Relaxed structures from a DFT study of the 1/2⟨110⟩ 60° dislocation in Rh (Fm-3m)

They can include metastable forms and reference structures, such as a clean host or a free molecule. Learned potentials proposed many of the starting structures, and made any amorphous part.

A clean dipole's atoms and cell (Rh210), relaxed in PBEsol:
210
Lattice="40.6928 0 -0.6684 1.1488 26.2164 0.6605 0 0 2.6738" pbc="T T T"
Rh 23.915 0.909 -0.256
Rh 19.139 1.104 -0.283
Rh 40.82 12.045 -0.313
Rh 28.675 0.832 -0.208
Rh 25.523 3.043 -0.189
Rh 20.784 3.195 -0.213
Rh 22.432 5.304 -0.153
Rh 37.902 7.532 -0.153
Rh 39.352 9.781 -0.233
Rh 36.287 11.868 -0.174
Rh 37.766 14.116 -0.246
Rh 33.45 0.88 -0.101
Rh 30.246 3.007 -0.141
Rh 34.972 3.087 -0.074
Rh 27.118 5.195 -0.135
Rh 31.791 5.197 -0.106
Rh 36.466 5.302 -0.081
Rh 24.082 7.44 -0.107
Rh 28.692 7.365 -0.101
Rh 33.304 7.405 -0.105
Rh 19.513 7.611 -0.11
Rh 25.664 9.593 -0.069
Rh 30.233 9.556 -0.085
Rh 34.799 9.631 -0.131
Rh 21.116 9.746 -0.061
Rh 31.747 11.766 -0.084
Rh 33.241 13.989 -0.102
Rh 34.72 16.213 -0.144
Rh 38.218 1.032 -0.013
Rh 39.712 3.246 -0.017
Rh 27.211 11.756 -0.04
Rh 22.676 11.886 -0.019
Rh 28.74 13.938 -0.021
Rh 24.236 14.024 0.018
Rh 30.249 16.152 -0.014
Rh 31.691 18.392 0.041
Rh 25.78 16.165 0.056
Rh 21.297 16.378 0.087
Rh 27.28 18.322 0.115
Rh 22.887 18.502 0.141
Rh 24.938 20.636 0.197
Rh 29.969 20.584 0.215
Rh 3.184 9.978 0.264
Rh 26.594 22.731 0.29
Rh 21.776 22.932 0.258
Rh 23.432 25.02 0.332
Rh 1.753 7.73 0.363
Rh 34.834 20.657 0.372
Rh 31.489 22.738 0.367
Rh 28.23 24.881 0.377
Rh 33.049 24.909 0.482
Rh 0.481 5.463 0.631
Rh 36.366 22.817 0.61
Rh 37.859 25.032 0.641
Rh 2.315 1.223 0.735
Rh 39.69 20.792 0.746
Rh 41.152 23.009 0.723
Rh 3.811 3.436 0.773
Rh 7.127 1.341 0.897
Rh 16.743 1.212 1.041
Rh 11.945 1.361 0.998
Rh 8.691 3.511 1.01
Rh 5.343 5.596 1.017
Rh 40.031 14.212 1.008
Rh 38.405 18.528 0.995
Rh 26.294 0.851 1.1
Rh 21.53 0.999 1.066
Rh 23.158 3.107 1.134
Rh 18.398 3.299 1.115
Rh 13.585 3.506 1.084
Rh 40.185 7.62 1.129
Rh 38.555 11.948 1.099
Rh 36.975 16.277 1.098
Rh 31.061 0.844 1.175
Rh 27.884 3.01 1.168
Rh 32.609 3.033 1.231
Rh 24.779 5.237 1.191
Rh 29.455 5.181 1.216
Rh 34.128 5.239 1.244
Rh 20.073 5.392 1.18
Rh 15.249 5.598 1.175
Rh 10.212 5.663 1.158
Rh 26.385 7.389 1.233
Rh 30.999 7.371 1.237
Rh 21.788 7.515 1.227
Rh 35.606 7.46 1.216
Rh 17.267 7.727 1.23
Rh 32.516 9.582 1.234
Rh 37.078 9.697 1.162
Rh 34.016 11.808 1.215
Rh 35.5 14.04 1.171
Rh 35.833 0.947 1.286
Rh 37.338 3.16 1.291
Rh 38.812 5.377 1.269
Rh 8.464 7.856 1.323
Rh 12.869 7.922 1.254
Rh 27.948 9.558 1.262
Rh 23.385 9.658 1.271
Rh 18.86 9.853 1.283
Rh 14.376 10.071 1.313
Rh 29.48 11.745 1.279
Rh 24.941 11.805 1.309
Rh 20.42 11.989 1.328
Rh 26.489 13.956 1.339
Rh 30.99 13.957 1.282
Rh 32.48 16.182 1.266
Rh 33.926 18.401 1.283
Rh 40.61 1.126 1.36
Rh 9.906 10.096 1.38
Rh 15.921 12.209 1.352
Rh 11.417 12.308 1.389
Rh 21.986 14.128 1.368
Rh 17.482 14.347 1.389
Rh 12.949 14.485 1.41
Rh 28.018 16.133 1.364
Rh 23.54 16.259 1.412
Rh 19.043 16.487 1.432
Rh 14.497 16.645 1.44
Rh 29.473 18.355 1.426
Rh 5.198 23.166 1.448
Rh 1.955 25.223 1.388
Rh 5.438 10.037 1.507
Rh 6.917 12.261 1.468
Rh 3.873 14.385 1.539
Rh 8.412 14.483 1.452
Rh 5.363 16.621 1.499
Rh 9.929 16.691 1.455
Rh 25.093 18.377 1.468
Rh 20.645 18.621 1.481
Rh 2.261 18.722 1.52
Rh 6.86 18.845 1.476
Rh 16.081 18.797 1.479
Rh 11.473 18.879 1.473
Rh 27.479 20.579 1.538
Rh 22.485 20.738 1.531
Rh 17.737 20.931 1.525
Rh 3.701 20.951 1.454
Rh 13.05 21.046 1.508
Rh 8.376 21.052 1.478
Rh 9.925 23.239 1.516
Rh 6.723 25.371 1.478
Rh 3.994 7.829 1.556
Rh 2.393 12.139 1.609
Rh 0.808 16.474 1.597
Rh 32.402 20.61 1.59
Rh 24.175 22.821 1.607
Rh 19.389 23.037 1.586
Rh 14.647 23.196 1.562
Rh 16.258 25.326 1.63
Rh 11.498 25.413 1.583
Rh 0.924 9.881 1.696
Rh 29.042 22.713 1.657
Rh 25.832 24.927 1.687
Rh 21.035 25.128 1.656
Rh 33.923 22.77 1.792
Rh 30.635 24.882 1.752
Rh 35.46 24.952 1.915
Rh 1.402 3.341 2.026
Rh 37.298 20.712 1.981
Rh 38.771 22.915 2.024
Rh 40.257 25.13 2.021
Rh 4.715 1.301 2.138
Rh 2.879 5.539 2.085
Rh 40.668 18.636 2.24
Rh 9.541 1.365 2.298
Rh 6.255 3.48 2.265
Rh 39.235 16.376 2.34
Rh 14.343 1.308 2.36
Rh 16.001 3.411 2.44
Rh 11.139 3.534 2.392
Rh 17.691 5.494 2.514
Rh 7.775 5.638 2.461
Rh 12.713 5.662 2.507
Rh 36.163 18.424 2.475
Rh 10.679 7.896 2.616
Rh 15.057 7.855 2.576
Rh 16.616 9.971 2.632
Rh 6.23 7.845 2.749
Rh 12.138 10.111 2.677
Rh 18.171 12.103 2.676
Rh 13.669 12.283 2.704
Rh 19.737 14.242 2.716
Rh 15.219 14.432 2.735
Rh 7.676 10.067 2.772
Rh 9.168 12.292 2.759
Rh 6.144 14.443 2.826
Rh 10.679 14.501 2.764
Rh 16.775 16.578 2.773
Rh 7.645 16.667 2.808
Rh 12.214 16.684 2.783
Rh 18.373 18.719 2.818
Rh 4.557 18.792 2.827
Rh 9.165 18.876 2.808
Rh 13.779 18.851 2.813
Rh 1.357 20.877 2.778
Rh 6.04 21.012 2.802
Rh 10.712 21.064 2.831
Rh 2.833 23.094 2.757
Rh 7.561 23.217 2.818
Rh 4.34 25.307 2.763
Rh 4.659 12.212 2.867
Rh 1.604 14.307 2.939
Rh 3.082 16.556 2.877
Rh 20.098 20.841 2.866
Rh 15.39 21.001 2.855
Rh 17.013 23.128 2.912
Rh 12.286 23.233 2.88
Rh 9.112 25.405 2.876
Rh 13.878 25.389 2.948
Rh 18.644 25.234 2.981

A clean dipole's atoms and cell (Rh210), relaxed in PBEsol:
210
Lattice="40.6923 0 -0.6684 1.2043 26.2167 0.6924 0 0 2.6738" pbc="T T T"
Rh 19.524 1.007 -0.282
Rh 39.639 9.879 -0.301
Rh 29.06 0.849 -0.168
Rh 24.291 0.858 -0.246
Rh 25.885 3.016 -0.175
Rh 21.157 3.114 -0.21
Rh 22.784 5.243 -0.151
Rh 38.204 7.619 -0.203
Rh 35.098 9.7 -0.173
Rh 36.578 11.951 -0.235
Rh 33.525 14.044 -0.164
Rh 33.829 0.951 -0.061
Rh 30.61 3.038 -0.112
Rh 35.338 3.164 -0.057
Rh 27.461 5.187 -0.125
Rh 32.134 5.245 -0.098
Rh 36.816 5.38 -0.078
Rh 24.398 7.395 -0.107
Rh 29.011 7.377 -0.102
Rh 19.805 7.523 -0.113
Rh 33.62 7.465 -0.123
Rh 25.966 9.565 -0.076
Rh 30.534 9.588 -0.103
Rh 21.405 9.665 -0.066
Rh 27.501 11.752 -0.057
Rh 32.038 11.812 -0.12
Rh 29.013 13.963 -0.052
Rh 38.601 1.126 0.007
Rh 40.089 3.34 0.003
Rh 22.963 11.812 -0.027
Rh 24.513 13.964 0.005
Rh 26.043 16.142 0.032
Rh 23.118 18.383 0.141
Rh 27.498 18.366 0.097
Rh 2.019 7.83 0.237
Rh 25.534 20.588 0.215
Rh 30.45 20.616 0.275
Rh 27.093 22.721 0.34
Rh 22.221 22.827 0.285
Rh 23.881 24.934 0.37
Rh 28.687 24.889 0.439
Rh 31.974 22.774 0.485
Rh 33.51 24.957 0.603
Rh 0.869 5.544 0.705
Rh 35.343 20.713 0.674
Rh 36.815 22.919 0.705
Rh 38.303 25.132 0.701
Rh 2.702 1.3 0.775
Rh 40.087 20.878 0.786
Rh 41.566 23.094 0.765
Rh 7.526 1.367 0.938
Rh 4.239 3.483 0.894
Rh 40.323 14.308 0.941
Rh 38.698 18.639 0.909
Rh 17.131 1.115 1.041
Rh 12.331 1.32 1.006
Rh 9.121 3.535 1.037
Rh 40.469 7.725 1.046
Rh 38.844 12.045 1.03
Rh 37.263 16.379 1.007
Rh 26.673 0.838 1.121
Rh 21.911 0.916 1.07
Rh 23.523 3.049 1.141
Rh 18.781 3.204 1.115
Rh 13.992 3.425 1.091
Rh 5.763 5.641 1.103
Rh 37.372 9.782 1.109
Rh 35.792 14.119 1.094
Rh 34.189 18.428 1.136
Rh 31.447 0.886 1.229
Rh 28.247 3.013 1.19
Rh 25.124 5.201 1.197
Rh 29.798 5.202 1.227
Rh 20.436 5.312 1.179
Rh 34.472 5.306 1.248
Rh 15.684 5.506 1.171
Rh 10.682 5.667 1.161
Rh 22.096 7.447 1.226
Rh 26.704 7.371 1.233
Rh 31.317 7.411 1.229
Rh 35.917 7.535 1.185
Rh 17.534 7.622 1.223
Rh 13.089 7.87 1.235
Rh 32.817 9.636 1.206
Rh 34.309 11.872 1.165
Rh 31.265 13.993 1.237
Rh 32.746 16.216 1.194
Rh 36.212 1.035 1.312
Rh 32.973 3.092 1.255
Rh 37.709 3.248 1.306
Rh 39.173 5.464 1.282
Rh 8.71 7.891 1.279
Rh 23.683 9.6 1.267
Rh 28.25 9.562 1.251
Rh 19.138 9.755 1.275
Rh 14.642 9.986 1.295
Rh 10.165 10.113 1.343
Rh 25.232 11.763 1.298
Rh 29.768 11.772 1.254
Rh 20.699 11.894 1.32
Rh 16.196 12.116 1.341
Rh 26.764 13.946 1.319
Rh 28.274 16.16 1.327
Rh 4.255 7.856 1.429
Rh 5.704 10.071 1.443
Rh 7.196 12.293 1.427
Rh 11.696 12.291 1.371
Rh 22.261 14.032 1.359
Rh 17.764 14.252 1.383
Rh 13.246 14.442 1.403
Rh 8.708 14.504 1.432
Rh 23.806 16.173 1.398
Rh 19.324 16.386 1.431
Rh 14.804 16.588 1.443
Rh 29.718 18.397 1.383
Rh 2.383 25.306 1.437
Rh 2.684 12.214 1.539
Rh 4.172 14.445 1.496
Rh 1.112 16.557 1.548
Rh 5.676 16.669 1.479
Rh 10.244 16.69 1.452
Rh 25.304 18.332 1.461
Rh 20.914 18.508 1.487
Rh 16.404 18.73 1.489
Rh 2.59 18.793 1.498
Rh 7.199 18.879 1.479
Rh 11.812 18.859 1.483
Rh 22.989 20.643 1.546
Rh 18.138 20.851 1.54
Rh 4.077 21.012 1.475
Rh 13.427 21.011 1.527
Rh 8.749 21.068 1.502
Rh 5.601 23.218 1.489
Rh 7.152 25.407 1.545
Rh 1.207 9.977 1.611
Rh 28.018 20.593 1.568
Rh 24.644 22.738 1.644
Rh 19.819 22.941 1.609
Rh 15.055 23.139 1.587
Rh 10.326 23.239 1.552
Rh 11.921 25.397 1.623
Rh 32.884 20.663 1.747
Rh 29.539 22.744 1.727
Rh 26.28 24.888 1.735
Rh 21.48 25.027 1.687
Rh 16.688 25.246 1.659
Rh 31.101 24.914 1.846
Rh 34.414 22.822 1.973
Rh 35.907 25.037 1.999
Rh 0.305 1.221 2.052
Rh 1.798 3.436 2.079
Rh 37.731 20.794 2.1
Rh 39.195 23.01 2.076
Rh 40.692 25.223 2.071
Rh 5.112 1.343 2.206
Rh 40.985 18.723 2.196
Rh 9.932 1.367 2.316
Rh 6.674 3.512 2.324
Rh 3.329 5.595 2.308
Rh 41.11 12.139 2.286
Rh 39.529 16.476 2.272
Rh 36.433 18.534 2.333
Rh 14.733 1.225 2.363
Rh 16.393 3.311 2.441
Rh 11.57 3.516 2.406
Rh 38.057 14.213 2.35
Rh 35.002 16.281 2.437
Rh 18.074 5.401 2.511
Rh 13.226 5.61 2.504
Rh 8.195 5.663 2.482
Rh 15.294 7.743 2.563
Rh 10.903 7.923 2.589
Rh 16.884 9.866 2.619
Rh 30.505 16.186 2.606
Rh 31.953 18.4 2.618
Rh 6.49 7.859 2.666
Rh 7.935 10.096 2.722
Rh 12.402 10.081 2.652
Rh 18.445 12 2.666
Rh 13.948 12.221 2.691
Rh 9.445 12.31 2.73
Rh 20.012 14.137 2.709
Rh 15.51 14.358 2.73
Rh 4.944 12.264 2.812
Rh 6.441 14.485 2.795
Rh 10.977 14.491 2.752
Rh 21.566 16.266 2.755
Rh 17.071 16.497 2.775
Rh 3.393 16.622 2.843
Rh 7.959 16.694 2.799
Rh 12.527 16.654 2.783
Rh 18.675 18.63 2.827
Rh 4.893 18.846 2.821
Rh 14.114 18.807 2.824
Rh 9.506 18.884 2.817
Rh 1.739 20.951 2.802
Rh 6.413 21.054 2.823
Rh 3.239 23.166 2.795
Rh 4.765 25.371 2.822
Rh 3.463 10.041 2.854
Rh 1.9 14.386 2.883
Rh 20.529 20.747 2.879
Rh 15.776 20.942 2.872
Rh 11.087 21.054 2.853
Rh 17.431 23.048 2.936
Rh 7.964 23.243 2.86
Rh 12.688 23.205 2.909
Rh 9.539 25.418 2.93
Rh 19.081 25.138 3.01
Rh 14.301 25.337 2.98
